Relaxed surfaces of Tl2SiF6 (P63mc)

Miller indices refer to the conventional cell with roughly a = 5.9 Å, c = 9.7 Å. A slab's termination, or an adsorbate's site, needn't be the most stable one. Unless it was free, the lattice is the bulk crystal's, which may come from another functional.

A (10-10) slab (36 F, 6 Si and 12 Tl atoms), relaxed in r2SCAN:
54
Lattice="5.8542 0 0 0 9.6499 0 0 0 29.6096" pbc="T T F"
Tl 0 4.648 7.499
F 2.927 4.778 7.519
F 1.701 6.745 8.155
F 4.153 6.745 8.155
Tl 2.927 2.184 8.937
Si 2.927 5.84 8.854
F 0 2.202 9.174
F 1.729 4.841 9.588
F 4.125 4.841 9.588
F 1.205 0.274 9.974
F 4.649 0.274 9.974
F 2.927 6.817 10.242
Tl 0 7.346 10.417
Si 0 1.294 10.606
F 1.22 2.285 11.256
F 4.634 2.285 11.256
F 0 0.376 12.041
Tl 2.927 4.626 12.283
Tl 2.927 9.393 12.376
F 0 5.204 12.555
F 1.215 7.163 13.21
F 4.639 7.163 13.21
Tl 0 2.504 13.945
Si 0 6.218 13.917
F 2.927 2.365 14.302
F 1.199 5.233 14.634
F 4.655 5.233 14.634
F 1.728 0.408 14.976
F 4.126 0.408 14.976
F 0 7.19 15.308
Si 2.927 1.393 15.692
Tl 2.927 7.329 15.664
F 1.712 2.338 16.399
F 4.142 2.338 16.399
F 2.927 0.379 17.055
Tl 0 4.568 17.234
Tl 0 9.451 17.326
F 2.927 5.201 17.569
F 1.707 7.11 18.354
F 4.147 7.11 18.354
Si 2.927 6.119 19.004
Tl 2.927 2.522 19.193
F 0 1.992 19.368
F 1.722 5.099 19.635
F 4.132 5.099 19.635
F 1.198 0.016 20.021
F 4.656 0.016 20.021
F 2.927 7.027 20.435
Tl 0 7.009 20.672
Si 0 1.015 20.755
F 1.226 1.92 21.454
F 4.628 1.92 21.454
Tl 2.927 9.473 22.11
F 0 9.602 22.091

A (0001) slab (24 F, 4 Si and 8 Tl atoms), relaxed in r2SCAN with the first 18 atoms held:
36
Lattice="5.8542 0 0 -2.9271 5.0699 0 0 0 31.5653" pbc="T T F"
Tl 0 0 12.025
F -1.2 2.687 12.584
F 1.2 2.687 12.584
F 0 4.765 12.584
Si 0 3.38 13.576
F 0 1.98 14.533
F -1.213 4.08 14.533
F 1.213 4.08 14.533
Tl 2.927 1.69 14.715
Tl 0 0 16.85
F 2.927 0.305 17.409
F 1.727 2.383 17.409
F 4.127 2.383 17.409
Si 2.927 1.69 18.401
F 1.714 0.99 19.358
F 4.14 0.99 19.358
F 2.927 3.09 19.358
Tl 0 3.38 19.54
Tl 0 0 7.446
F 2.927 0.296 7.702
F 1.72 2.387 7.702
F 4.134 2.387 7.702
Si 2.927 1.69 8.661
F 1.713 0.989 9.641
F 4.141 0.989 9.641
F 2.927 3.092 9.641
Tl 0 3.38 9.937
Tl 0 0 21.795
F -1.203 2.685 22.204
F 1.203 2.685 22.204
F 0 4.769 22.204
Si 0 3.38 23.207
F 0 1.981 24.148
F -1.211 4.079 24.148
F 1.211 4.079 24.148
Tl 2.927 1.69 24.351

A (10-11) slab (36 F, 6 Si and 12 Tl atoms), relaxed in r2SCAN with the first 20 atoms held:
54
Lattice="5.8542 0 0 2.9271 10.9007 0 0 0 27.6197" pbc="T T F"
Tl 5.854 4.81 11.443
Tl 2.927 1.642 11.688
F 4.654 7.516 12.083
F 7.054 7.516 12.083
F 5.854 1.995 12.218
Tl 2.927 9.867 12.191
F 5.854 9.571 12.363
Si 5.854 8.073 13.158
F 1.213 3.402 13.731
F 4.641 3.402 13.731
Si 5.854 2.229 13.906
Tl 2.927 5.913 13.932
F 5.854 6.55 13.923
F 1.2 1.028 14.057
F 4.654 1.028 14.057
F 4.641 8.594 14.222
F 7.067 8.594 14.222
F 5.854 2.425 15.59
Tl 2.927 2.452 15.932
Tl 2.927 10.185 16.176
Tl 5.854 3.868 7.532
F 2.927 4.182 7.633
F 4.145 9.867 7.649
F 7.564 9.867 7.649
Tl 2.927 1.084 7.679
F 5.854 1.036 7.843
Si 2.927 10.434 8.668
F 1.695 5.632 9.106
F 4.16 5.632 9.106
Si 2.927 4.503 9.299
Tl 5.854 8.235 9.444
F 1.726 3.274 9.49
F 4.128 3.274 9.49
F 2.927 8.977 9.527
F 1.219 0.134 9.718
F 4.635 0.134 9.718
F 2.927 4.715 10.978
F 1.727 5.13 16.457
F 4.128 5.13 16.457
F 2.927 7.181 16.765
Tl 5.854 7.564 16.823
F 5.854 10.638 16.786
Si 2.927 5.678 17.575
Tl 5.854 3.826 18.235
F 1.701 1.097 18.342
F 4.153 1.097 18.342
F 2.927 4.132 18.273
Si 5.854 10.826 18.479
F 1.703 6.175 18.599
F 4.151 6.175 18.599
F 4.639 9.625 18.578
F 7.069 9.625 18.578
F 2.927 0.081 20.148
Tl 2.927 10.743 20.267

A (20-21) slab (60 F, 10 Si and 20 Tl atoms), relaxed in r2SCAN with the first 37 atoms held:
90
Lattice="5.8542 0 0 2.9271 19.9547 0 0 0 28.1595" pbc="T T F"
Si 2.927 14.775 11.68
Tl 2.927 3.082 12.103
Si 5.854 9.679 12.089
F 4.127 13.638 12.098
F 7.581 13.638 12.098
F 5.854 3.545 12.54
F 4.641 10.426 13.009
F 7.067 10.426 13.009
Tl 5.854 0.588 13.196
F 5.854 8.366 13.177
Tl 2.927 7.749 13.329
F 2.927 15.344 13.278
F 2.927 0.338 13.43
Tl 5.854 15.447 13.604
F 4.654 18.228 13.619
F 7.054 18.228 13.619
F 1.213 5.256 13.698
F 4.641 5.256 13.698
Si 5.854 4.153 14.132
F 1.2 3.017 14.55
F 4.654 3.017 14.55
Si 5.854 19.012 14.541
Tl 2.927 12.415 14.555
F 5.854 12.878 14.992
F 4.641 19.759 15.461
F 7.067 19.759 15.461
Tl 5.854 9.921 15.647
F 5.854 17.7 15.629
F 5.854 4.723 15.73
Tl 2.927 17.082 15.781
F 2.927 9.671 15.881
Tl 2.927 4.825 16.056
F 1.727 7.606 16.07
F 4.127 7.606 16.07
F 4.641 14.59 16.15
F 7.067 14.59 16.15
Si 5.854 13.486 16.584
Tl 5.854 4.342 7.568
F 2.927 4.524 7.611
Tl 2.927 1.607 8.306
F 5.854 1.583 8.507
F 1.7 6.267 8.724
F 4.154 6.267 8.724
F 4.143 19.476 8.783
F 7.565 19.476 8.783
Si 2.927 5.218 9.166
Si 5.854 0.311 9.646
F 1.728 4.067 9.631
F 4.126 4.067 9.631
Tl 5.854 13.884 10.029
F 2.927 14.111 10.107
F 1.221 1.126 10.538
F 4.633 1.126 10.538
F 2.927 5.813 10.76
Tl 2.927 11.025 10.783
F 2.927 19.042 10.818
Tl 5.854 18.415 10.896
F 5.854 10.998 11.009
Tl 5.854 6.182 11.065
F 4.646 8.917 11.173
F 7.062 8.917 11.173
F 4.154 15.843 11.239
F 7.554 15.843 11.239
Tl 5.854 1.75 16.865
Si 2.927 8.403 17.031
F 4.645 12.362 16.979
F 7.063 12.362 16.979
F 2.927 2.289 17.421
F 1.7 9.119 17.902
F 4.154 9.119 17.902
Tl 5.854 6.774 18.071
F 2.927 7.051 18.059
F 5.854 14.067 18.177
Tl 5.854 19.252 18.216
F 2.927 18.731 18.271
F 4.125 16.657 18.428
F 7.583 16.657 18.428
Tl 2.927 13.855 18.46
F 1.702 3.941 18.665
F 4.153 3.941 18.665
Si 2.927 2.823 19.036
F 1.713 1.665 19.384
F 4.141 1.665 19.384
Si 2.927 17.444 19.382
F 4.152 18.156 20.278
F 7.556 18.156 20.278
Tl 5.854 15.952 20.401
F 2.927 16.092 20.42
F 2.927 3.315 20.639
Tl 5.854 3.15 20.78

A (21-31) slab (72 F, 12 Si and 24 Tl atoms), relaxed in r2SCAN with the first 44 atoms held:
108
Lattice="11.2868 0 0 3.6959 13.5009 0 0 0 26.8156" pbc="T T F"
F 8.466 2.971 11.391
F 10.451 9.455 11.447
F 9.504 5.126 11.525
Tl 3.127 6.835 11.462
F 6.636 0.141 11.641
Tl 2.345 2.588 11.564
F 4.807 9.341 11.729
Tl 5.734 12.108 11.775
F 12.74 9.176 12.097
Si 6.278 8.607 12.18
F 5.378 2.063 12.42
Si 5.189 0.379 12.493
Tl 6.47 4.907 12.504
F 7.725 7.843 12.626
F 8.659 12.192 12.556
F 14.302 12.078 12.839
F 0.364 0.73 12.948
F 12.591 5.061 12.895
F 3.718 0.593 13.327
F 5.43 7.609 13.27
Tl 11.377 11.474 13.341
Tl 10.595 7.226 13.444
F 6.467 9.765 13.404
F 3.6 4.78 13.52
F 9.362 0.478 13.609
Tl 10.289 3.246 13.654
F 6.007 0.313 13.977
Si 14.529 13.246 14.059
F 2.342 6.702 14.299
F 1.927 3.33 14.436
Si 2.153 5.018 14.372
Tl 3.434 9.546 14.383
F 4.689 12.482 14.505
F 7.57 3.216 14.718
F 8.614 5.369 14.827
F 9.555 9.7 14.775
F 13.68 12.248 15.15
Tl 4.645 2.612 15.221
F 11.969 5.232 15.206
F 11.022 0.903 15.284
Tl 7.559 11.865 15.323
F 11.85 9.419 15.4
F 6.325 5.117 15.489
Tl 7.252 7.885 15.534
F 1.912 0.228 7.437
F 2.634 4.641 7.354
F 4.559 11.529 7.368
Tl 11.965 2.524 7.898
F 4.984 4.364 7.947
F 14.598 13.48 8.096
Tl 12.192 6.629 8.152
Si 4.786 12.74 8.487
F 3.7 6.283 8.735
Si 3.56 4.591 8.757
F 3.309 2.909 8.885
Tl 4.615 9.342 8.865
F 6.226 11.995 9.028
F 9.105 2.785 9.082
F 10.156 4.964 9.214
F 11.04 9.246 9.152
Tl 6.161 2.465 9.447
F 1.258 0.44 9.741
F 2.09 4.81 9.673
F 3.939 11.775 9.669
F 13.353 8.962 9.752
F 7.852 4.694 9.857
Tl 8.759 7.324 9.986
Tl 8.991 11.418 9.958
Si 9.332 3.937 10.285
F 4.4 4.521 10.266
F 12.105 10.918 10.529
Tl 9.63 0.151 10.593
Si 11.918 9.256 10.597
F 10.775 3.195 10.749
F 11.677 7.541 10.695
F 4.351 0.408 11.01
F 6.068 7.445 10.954
F 7.114 9.591 11.066
F 2.971 4.943 15.86
Si 7.824 4.37 15.964
Tl 7.722 0.689 16.136
F 10.591 11.379 16.103
F 10.156 8.024 16.34
Si 10.386 9.706 16.266
F 9.256 3.604 16.37
F 2.654 0.848 16.473
F 4.564 7.803 16.564
F 5.466 10.028 16.645
Tl 0.935 2.863 16.979
F 6.933 3.353 17.002
F 4.908 0.415 17.072
F 8.886 9.962 17.059
F 7.956 5.52 17.163
Tl 12.762 7.503 17.225
F 3.224 9.64 17.34
Tl 4.1 12.396 17.5
F 11.207 9.676 17.712
Si 4.725 8.982 17.803
F 3.761 2.375 17.946
Tl 5.154 5.397 17.914
F 6.819 12.487 17.885
Si 3.496 0.709 17.995
F 6.254 8.349 18.185
F 1.995 0.931 18.745
F 3.976 7.943 18.87
F 4.93 10.19 18.967
Tl 7.665 10.513 19.319
F 4.282 0.456 19.4

A (11-20) slab (48 F, 8 Si and 16 Tl atoms), relaxed in r2SCAN with the first 28 atoms held:
72
Lattice="9.6499 0 0 0 10.1397 0 0 0 25.6066" pbc="T T F"
F 5.077 0.305 11.34
Tl 2.384 1.69 11.34
Si 6.07 1.69 11.34
F 7.026 3.09 11.34
Tl 4.518 5.07 11.34
Tl 9.343 5.07 11.34
F 2.201 7.049 11.34
Si 1.245 8.45 11.34
Tl 7.209 8.45 11.34
F 0.252 9.835 11.34
F 5.077 2.383 12.54
F 0.252 7.757 12.54
F 7.026 0.99 12.552
F 2.201 9.15 12.552
F 0.252 2.687 13.067
F 2.201 4.08 13.054
F 7.026 6.06 13.054
F 5.077 7.453 13.067
Tl 4.518 0 14.267
Tl 9.343 0 14.267
F 2.201 1.98 14.267
Si 1.245 3.38 14.267
Tl 7.209 3.38 14.267
F 0.252 4.765 14.267
F 5.077 5.374 14.267
Tl 2.384 6.76 14.267
Si 6.07 6.76 14.267
F 7.026 8.16 14.267
F 1.938 3.972 7.278
F 6.763 6.168 7.278
F 9.632 2.526 7.38
F 4.807 7.613 7.38
Tl 7.117 3.708 8.226
Tl 2.292 6.432 8.226
F 2.008 1.88 8.518
Si 1.033 3.262 8.472
F 9.649 4.637 8.537
F 4.824 5.502 8.537
Si 5.858 6.878 8.472
F 6.833 8.26 8.518
Tl 9.23 0.105 8.677
Tl 4.405 10.034 8.677
F 2.01 4.032 9.671
F 6.835 6.107 9.671
F 0.104 2.585 9.76
F 4.929 7.555 9.76
F 7.021 0.981 10.121
F 5.077 2.374 10.138
F 0.252 7.766 10.138
F 2.196 9.159 10.121
F 0.252 2.696 15.469
F 2.196 4.089 15.486
F 7.021 6.051 15.486
F 5.077 7.444 15.469
F 4.929 2.485 15.846
F 0.104 7.655 15.846
F 6.835 1.037 15.935
F 2.01 9.102 15.935
Tl 4.405 4.965 16.929
Tl 9.23 5.175 16.929
F 4.824 0.432 17.07
Si 5.858 1.808 17.135
F 6.833 3.19 17.088
F 2.008 6.95 17.088
Si 1.033 8.331 17.135
F 9.649 9.707 17.07
Tl 2.292 1.362 17.381
Tl 7.117 8.778 17.381
F 4.807 2.543 18.227
F 9.632 7.596 18.227
F 6.763 1.098 18.328
F 1.938 9.042 18.328

A (31-41) slab (96 F, 16 Si and 32 Tl atoms), relaxed in r2SCAN with the first 63 atoms held:
144
Lattice="11.2868 0 0 0.6595 18.2369 0 0 0 27.097" pbc="T T F"
F 0.824 11.433 11.21
F 1.253 0.958 11.396
F 8.037 14.465 11.374
F 4.489 5.046 11.548
Si 0.635 9.766 11.457
F 0.875 17.038 11.485
Si 9.315 4.488 11.689
F 0.408 8.094 11.694
Tl 6.041 16.675 11.697
F 7.096 10.162 11.873
F 6.052 8.009 11.986
F 10.332 14.249 12.025
F 10.762 3.774 12.211
F 10.451 10.064 12.264
Tl 5.734 12.737 12.317
Tl 9.506 0.842 12.393
Tl 3.127 7.46 12.549
F 4.807 9.98 12.557
F 9.074 16.241 12.602
F 4.341 1.035 12.766
F 9.504 5.766 12.787
Si 8.885 14.574 12.848
F 8.466 3.609 12.876
F 1.453 9.853 12.94
Tl 2.345 3.246 13.088
Si 6.278 9.296 13.08
F 8.659 12.901 13.085
F 4.06 14.97 13.264
F 6.636 0.82 13.417
F 3.016 12.817 13.378
F 7.725 8.582 13.602
F 7.414 14.872 13.656
Tl 2.698 17.545 13.708
Tl 6.47 5.65 13.784
Tl 11.377 12.268 13.94
F 1.771 14.788 13.948
F 5.378 2.812 13.993
Si 5.189 1.145 14.24
F 1.304 5.843 14.157
F 6.467 10.574 14.179
F 5.43 8.417 14.268
F 9.703 14.661 14.331
Tl 10.595 8.054 14.48
Si 3.242 14.104 14.472
F 5.623 17.709 14.477
F 0.364 1.541 14.656
F 3.6 5.628 14.808
F 11.266 17.625 14.769
F 3.718 1.443 15.047
F 4.689 13.39 14.994
Tl 10.289 4.116 15.1
Tl 3.434 10.457 15.175
F 9.362 1.358 15.34
Tl 8.341 17.076 15.332
F 2.342 7.62 15.385
F 9.555 10.651 15.549
Si 2.153 5.953 15.631
F 3.431 15.382 15.57
F 6.007 1.232 15.723
F 2.393 13.224 15.659
Si 10.833 0.675 15.863
F 1.927 4.28 15.868
Tl 7.559 12.861 15.871
F 6.341 18.216 7.319
F 5.611 13.897 7.83
Tl 4.077 2.17 7.92
F 8.69 18.003 7.939
F 4.573 11.696 7.987
Tl 4.377 16.256 8.064
F 6.744 1.749 8.532
F 3.312 13.703 8.509
Si 6.605 0.079 8.724
F 2.623 4.783 8.705
Si 4.793 13.022 8.973
F 7.017 16.654 9.022
F 1.913 0.546 9.12
F 4.965 4.556 9.224
F 1.532 16.6 9.219
Tl 0.953 6.97 9.286
F 5.135 0.383 9.61
Tl 0.409 2.937 9.565
F 6.233 12.336 9.592
Tl 9.875 16.305 9.598
Tl 4.634 9.703 9.722
F 10.891 0.34 9.776
F 3.732 6.59 9.828
F 11.051 9.623 10.007
Si 3.599 4.928 10.097
F 4.95 14.338 10.102
F 7.451 0.16 10.233
F 3.947 12.174 10.249
Si 1.751 17.882 10.289
F 3.342 3.257 10.402
F 10.173 5.381 10.512
F 9.11 3.212 10.598
F 2.077 9.405 10.635
Tl 9.006 11.887 10.572
F 3.188 17.19 10.845
F 2.147 5.247 10.994
Tl 8.705 7.815 11.027
Tl 2.054 14.149 10.951
Tl 6.257 2.716 11.11
F 7.866 5.2 11.17
F 8.402 6.192 15.971
F 7.373 4.026 16.073
F 0.558 10.481 16.227
Tl 11.569 15.356 16.323
F 0.686 6.278 16.416
F 1.642 18.178 16.364
F 6.106 5.974 16.637
Tl 7.336 8.897 16.606
Tl 4.472 3.629 16.693
F 10.53 12.468 16.777
F 6.461 15.396 16.796
F 10.98 1.93 16.955
Si 10.377 10.788 17.037
Tl 4.639 17.425 17.033
F 10.613 17.994 17.009
F 2.997 6.05 17.1
Si 7.604 5.308 17.193
F 10.168 9.117 17.253
F 5.444 11.057 17.345
F 4.421 8.88 17.419
F 8.725 15.079 17.509
F 9.034 4.599 17.685
Tl 8.262 1.921 17.809
F 8.863 11.089 17.793
F 3.164 10.825 18.006
F 7.517 17.132 18.047
Tl 1.467 8.504 18.15
Tl 4.242 13.461 18.072
F 6.725 4.411 18.343
F 7.735 6.593 18.261
Si 7.264 15.494 18.331
F 11.154 10.918 18.507
F 6.977 13.781 18.49
Si 4.629 10.154 18.578
F 6.079 9.42 19.029
F 5.769 15.796 19.036
Tl 5.088 6.82 19.073
Tl 9.302 13.011 19.543
F 4.833 11.421 19.633
F 3.782 9.224 19.695
F 8.069 15.49 19.773

A (21-32) slab (72 F, 12 Si and 24 Tl atoms), relaxed in r2SCAN with the first 46 atoms held:
108
Lattice="11.2868 0 0 -5.214 14.2485 0 0 0 26.8181" pbc="T T F"
Tl -0.827 5.163 11.179
Si 5.009 9.892 11.158
Tl -3.434 12.287 11.179
F 1.732 12.707 11.171
Tl 6.642 3.182 11.578
F 4.339 5.15 11.599
F -1.453 10.034 11.714
F 4.82 11.467 11.757
F 6.48 9.758 12.008
F 5.908 0.385 12.147
F 2.043 4.644 12.062
F 0.836 9.541 12.222
F 3.717 2.95 12.329
Si -0.635 8.689 12.345
F 9.36 2.733 12.543
F -2.082 7.811 12.452
F 4.191 9.244 12.494
Tl 0.998 1.98 12.765
Si 3.49 4.526 12.939
Tl 6.335 6.921 12.96
F 0.214 7.341 12.952
Tl 3.728 14.045 12.96
Tl -0.091 12.065 13.359
F -2.393 14.032 13.38
F 8.316 4.668 13.495
F 3.301 6.101 13.538
F 4.961 4.392 13.789
F -4.689 13.526 13.843
F -0.824 9.268 13.928
F -0.682 4.175 14.003
Si 9.134 3.323 14.126
F -3.016 11.833 14.11
F 7.687 2.445 14.233
F 2.672 3.878 14.275
F 2.628 11.616 14.324
Tl 5.553 10.862 14.546
Tl 4.817 1.555 14.74
F 9.982 1.975 14.733
Tl 2.21 8.679 14.74
Si -3.242 13.408 14.719
Tl -1.609 6.699 15.14
F 7.375 8.666 15.161
F 1.783 0.735 15.318
F 1.584 13.55 15.276
F 5.08 8.16 15.624
F -1.771 13.274 15.57
F 8.021 4.545 7.376
Tl 7.862 1.977 7.912
F 1.372 1.54 8.174
F 6.854 6.487 8.276
F 10.302 1.079 8.574
Si 7.693 5.184 8.88
F -2.146 6.076 8.884
F -4.571 13.591 8.888
F 6.294 4.229 9.003
F 1.128 13.447 8.994
Tl 4.194 12.746 9.22
Si 0.467 0.946 9.432
Tl 3.297 2.91 9.503
F 8.562 3.854 9.604
Tl 7.963 8.411 9.679
F 5.833 10.527 9.819
Tl 0.785 10.715 9.757
F 5.268 1.151 9.931
F 0.295 2.497 10.086
F 3.528 10.016 10.32
F 7.567 0.657 10.436
F 1.902 0.759 10.378
F 7.431 5.773 10.497
Si 0.864 14.065 10.545
F 5.227 8.316 10.562
F -0.551 13.149 10.677
F 10.868 0.287 10.774
F -0.39 8.116 10.759
Tl 2.625 7.332 11.097
F 8.953 3.908 15.713
F 3.849 12.979 15.82
F 6.752 6.47 15.926
F 0.896 11.309 15.927
Si 2.365 12.155 15.921
F 1.081 6.237 15.953
F -4.04 12.772 16.051
Tl 0.765 3.613 16.356
Tl -1.81 10.263 16.385
Tl 4.03 5.48 16.451
Si 6.528 8.066 16.519
F 3.177 10.744 16.478
F 5.987 3.201 16.781
F 0.105 8.222 16.806
Tl 8.139 1.069 16.985
F 6.278 9.629 17.091
F 3.689 2.682 17.263
F 2.41 7.707 17.289
F 7.984 7.94 17.356
F 5.37 1.012 17.509
F 2.141 12.701 17.471
Si 0.882 6.901 17.574
F -0.58 6.055 17.666
F 5.673 7.423 17.839
Tl 2.884 0.171 18.007
Tl 7.676 5.07 18.095
F 1.726 5.552 18.126
Si 5.171 2.6 18.181
Tl 3.834 9.383 18.6
F 4.979 4.18 18.697
F 6.656 2.471 18.949
F 0.761 7.587 19.044
F 4.326 1.949 19.447

A (21-30) slab (72 F, 12 Si and 24 Tl atoms), relaxed in r2SCAN with the first 44 atoms held:
108
Lattice="9.6499 0 0 0 15.4887 0 0 0 27.2381" pbc="T T F"
F 2.201 13.007 11.329
F 5.077 3.12 11.473
F 7.026 1.754 11.748
F 2.201 4.884 11.657
Tl 4.518 11.063 11.703
Tl 9.343 11.063 11.703
F 0.252 3.518 11.933
F 7.026 9.119 12.077
F 2.201 15.299 12.123
Tl 2.384 7.744 12.342
Si 6.07 7.744 12.342
F 0.252 13.929 12.373
F 5.077 6.384 12.603
F 0.252 5.786 12.718
F 5.077 13.729 12.949
Si 1.245 4.425 12.98
Tl 7.209 4.425 12.98
F 2.201 3.05 13.245
F 7.026 12.359 13.199
F 5.077 8.651 13.389
Tl 4.518 1.106 13.619
Tl 9.343 1.106 13.619
F 2.201 10.415 13.573
F 7.026 7.286 13.665
F 0.252 9.05 13.849
F 2.201 5.342 14.039
F 7.026 14.651 13.993
F 0.252 3.972 14.289
Tl 2.384 13.276 14.258
Si 6.07 13.276 14.258
F 5.077 11.916 14.52
F 0.252 11.317 14.635
F 5.077 3.772 14.865
Si 1.245 9.957 14.897
Tl 7.209 9.957 14.897
F 7.026 2.402 15.115
F 2.201 8.582 15.161
F 5.077 14.183 15.305
F 2.201 0.458 15.49
Tl 4.518 6.638 15.535
Tl 9.343 6.638 15.535
F 7.026 12.818 15.581
F 0.252 14.582 15.765
F 7.026 4.694 15.909
F 4.748 12.687 7.336
F 6.705 11.249 7.501
F 1.953 9.218 7.939
Tl 4.739 15.331 8.151
F 0.024 7.781 8.288
F 6.765 13.537 8.322
Tl 2.223 11.869 8.388
Si 5.802 12.168 8.546
Tl 7.124 9.072 8.891
F 4.777 10.841 8.882
F 9.639 10.068 9.042
F 5.014 2.669 9.148
Si 1.052 8.728 9.233
F 6.956 1.26 9.369
F 2.045 7.386 9.542
F 4.88 13.089 9.685
F 2.234 14.845 9.755
F 6.798 11.651 9.863
Tl 9.251 5.695 10.011
F 0.261 13.459 10.017
Tl 4.497 5.448 10.094
F 7.006 3.586 10.152
F 1.998 9.712 10.285
Si 6.068 2.212 10.404
Tl 2.349 2.038 10.498
F 0.114 8.275 10.619
F 5.03 0.862 10.724
F 0.273 0.255 10.811
Tl 7.332 14.373 10.942
F 5.079 8.17 11.026
Si 1.244 14.364 11.04
F 7.02 6.805 11.281
F 2.195 10.897 15.957
Si 6.069 3.338 16.198
F 0.254 9.531 16.212
Tl 2.507 3.329 16.296
F 5.098 1.958 16.427
F 0.205 1.351 16.514
F 4.939 9.426 16.619
Tl 7.174 0.175 16.74
Si 1.243 0 16.834
F 6.823 7.989 16.953
Tl 9.322 12.254 17.144
F 2.181 14.115 17.086
F 5.086 4.243 17.221
Tl 4.426 12.006 17.227
F 1.973 6.05 17.375
F 7.059 2.856 17.483
F 0.055 4.612 17.553
F 6.87 10.315 17.696
F 2.131 0.953 17.869
Si 5.877 8.973 18.005
F 0.189 15.032 18.09
F 4.814 7.634 18.196
Tl 2.299 8.629 18.347
F 9.602 6.861 18.356
Si 0.977 5.533 18.692
Tl 7.048 5.833 18.85
F 1.94 4.164 18.916
F 4.849 9.92 18.95
Tl 9.564 2.37 19.087
F 6.778 8.484 19.299
F 1.88 6.453 19.737
F 9.573 5.015 19.902

A (22-41) slab (96 F, 16 Si and 32 Tl atoms), relaxed in r2SCAN with the first 62 atoms held:
144
Lattice="10.1397 0 0 5.0699 19.5206 0 0 0 27.93" pbc="T T F"
F 7.757 14.302 11.541
F 7.049 6.508 11.573
Tl 11.83 6.688 11.6
F 7.453 19.151 11.743
F 9.15 16.231 11.821
Tl 5.07 8.799 11.92
F 0.99 1.556 12.048
F 10.444 9.351 12.004
Si 11.83 10.333 12.153
F 3.09 11.278 12.296
Tl 8.45 11.459 12.323
F 12.522 19.072 12.264
F 6.06 1.481 12.544
F 7.757 4.401 12.466
Tl 5.07 13.569 12.643
F 9.835 14.122 12.727
F 9.15 6.326 12.771
Si 8.45 15.103 12.876
F 2.687 4.322 12.988
F 7.049 16.049 13.02
Tl 11.83 16.229 13.047
F 2.383 9.171 13.19
F 4.08 6.251 13.268
Tl 5.07 18.34 13.367
F 11.13 11.097 13.495
F 10.444 18.892 13.451
Si 6.76 0.353 13.6
F 8.16 1.299 13.743
F 7.453 9.092 13.711
Tl 3.38 1.479 13.77
F 7.757 13.942 13.913
F 6.06 11.021 13.991
Tl 10.14 3.589 14.09
F 4.765 4.142 14.174
F 9.15 15.867 14.218
Si 3.38 5.123 14.323
F 12.827 13.863 14.435
F 1.98 6.069 14.467
Tl 6.76 6.249 14.494
F 12.522 18.712 14.637
F 14.22 15.792 14.715
Tl 10.14 8.36 14.814
F 6.06 1.117 14.942
F 5.374 8.912 14.898
Si 6.76 9.894 15.047
F 8.16 10.84 15.19
Tl 3.38 11.02 15.217
F 7.453 18.633 15.158
F 0.99 1.042 15.438
F 2.687 3.962 15.36
Tl 10.14 13.13 15.537
F 4.765 13.683 15.621
F 4.08 5.887 15.665
Si 13.52 14.664 15.77
F 7.757 3.883 15.882
F 12.119 15.61 15.914
Tl 6.76 15.79 15.941
F 7.453 8.732 16.084
F 9.15 5.812 16.162
Tl 10.14 17.901 16.261
F 5.374 18.453 16.345
F 6.06 10.658 16.389
F 2.627 5.13 7.345
F 4.037 7.105 7.594
F 7.636 9.784 8.037
F 6.184 11.724 8.259
Tl 10.575 4.304 8.508
F 4.742 4.998 8.516
Tl 6.516 7.146 8.512
Si 3.355 5.968 8.588
F 1.938 6.888 8.812
F 12.666 14.509 8.772
F 14.083 16.481 8.963
F 5.524 9.604 9.184
Tl 3.731 11.874 9.248
Tl 10.058 9.09 9.268
Si 6.898 10.632 9.286
F 7.458 19.485 9.391
F 8.276 11.591 9.495
F 0.978 1.935 9.671
F 2.668 4.814 9.719
F 4.645 14.389 9.914
F 4.067 6.739 9.973
Tl 10.233 13.845 9.995
Si 13.389 15.388 10.006
Tl 6.349 16.761 9.98
F 7.756 4.749 10.096
F 12 16.332 10.207
F 9.156 6.68 10.367
F 7.575 9.503 10.407
F 6.126 11.402 10.631
F 5.374 19.33 10.582
Si 1.703 0.798 10.671
Tl 9.924 18.671 10.735
F 12.512 9.536 10.814
F 3.098 1.726 10.869
Tl 8.538 1.944 10.984
Tl 4.925 4.083 11.127
F 11.121 11.46 11.091
F 12.738 14.269 11.146
F 9.83 4.562 11.278
F 14.157 16.197 11.338
Si 8.434 5.565 11.422
F 2.503 8.581 16.473
Si 6.767 19.439 16.494
F 3.103 0.847 16.662
Tl 5.299 3.138 16.761
F 11.19 10.457 16.813
F 12.835 13.504 16.811
Tl 8.533 1.179 16.904
F 9.786 3.72 17.108
F 4.088 15.425 17.117
F 7.632 13.308 17.161
Si 8.401 4.714 17.264
F 6.992 5.659 17.273
Tl 4.987 7.883 17.446
F 9.089 15.172 17.538
F 7.463 18.251 17.529
Tl 11.575 5.789 17.59
F 10.592 8.313 17.668
F 1.009 0.651 17.84
Si 11.961 9.332 17.874
F 12.437 17.973 17.92
F 3.199 10.311 17.958
F 7.653 3.559 18.229
Tl 5.154 12.618 18.163
F 5.947 0.357 18.279
Tl 8.768 10.452 18.289
F 9.68 13.011 18.36
F 9.075 5.518 18.541
Si 8.305 14.03 18.575
F 6.933 15.011 18.673
F 2.562 8.155 18.82
Tl 4.814 17.449 18.859
Tl 11.478 15.153 19.004
F 10.37 17.735 19.101
F 11.245 10.071 19.175
Si 11.782 18.724 19.33
F 8.094 0.142 19.425
F 7.567 12.832 19.498
Tl 3.533 0.165 19.582
F 9.019 14.742 19.893
F 12.48 17.508 20.255
F 11.051 19.446 20.63
